Relaxed point defects in UZrC2 (R-3m)

Each is one defect in a periodic cell, named by the atoms that it adds and removes. Nearby atoms may have rearranged, and its site needn't be the most stable one. Unless it was free, the lattice is the bulk crystal's, which may come from another functional.

One interstitial C atom (C33U16Zr16, net moment 1.9 μB), relaxed in r2SCAN with the lattice free:
65
Lattice="6.8095 3.9476 5.6691 0 -11.934 0.0638 13.6191 23.8679 -0.1276" pbc="T T T"
U 6.806 11.695 0.068
C 11.851 7.027 1.287
C 13.616 10.056 1.296
C 11.902 12.931 1.349
C 10.212 15.906 1.333
C 13.616 15.895 1.349
C 1.762 -4.907 1.351
C 5.123 0.937 1.447
C 8.49 0.937 1.447
C 1.711 0.997 1.413
C 3.401 3.972 1.397
C 6.806 3.969 1.402
C 8.505 6.962 1.41
C 10.199 9.946 1.387
C 5.108 -4.972 1.474
C 3.414 -1.988 1.451
C 6.806 -2.048 1.567
Zr 13.616 8.19 2.692
Zr 10.2 13.915 2.743
Zr 11.906 16.846 2.744
Zr 15.326 16.846 2.744
Zr 15.334 22.909 2.702
Zr 3.406 -3.964 2.843
Zr 3.413 1.981 2.807
Zr 6.806 1.958 2.821
Zr 5.103 4.956 2.793
Zr 8.51 4.956 2.793
Zr 6.806 7.928 2.808
Zr 10.207 7.97 2.779
Zr 11.898 10.975 2.765
Zr 13.616 13.884 2.753
Zr 5.087 -1.023 2.879
Zr 8.526 -1.023 2.879
C 13.616 18.337 3.65
C 11.864 14.823 4.136
C 15.368 14.823 4.136
C 16.988 17.877 4.123
C 15.328 20.936 4.1
C 17.019 23.855 4.112
C 5.107 2.982 4.204
C 8.506 2.982 4.204
C 6.806 5.944 4.199
C 10.244 5.943 4.186
C 8.522 8.925 4.208
C 11.904 9.002 4.164
C 10.213 11.921 4.175
C 13.616 11.934 4.156
C 5.091 -3.009 4.271
C 6.806 -0.007 4.268
C 13.616 17.252 4.411
U 6.806 3.989 5.629
U 8.532 6.931 5.636
U 11.975 6.908 5.609
U 15.257 6.908 5.609
U 10.23 9.917 5.633
U 13.616 9.942 5.618
U 17.002 9.917 5.633
U 11.911 12.89 5.61
U 15.321 12.89 5.61
U 18.708 12.936 5.59
U 17.002 15.881 5.592
U 18.7 18.865 5.572
U 6.806 -2.011 5.699
U 8.524 1.002 5.654
U 10.23 3.947 5.656
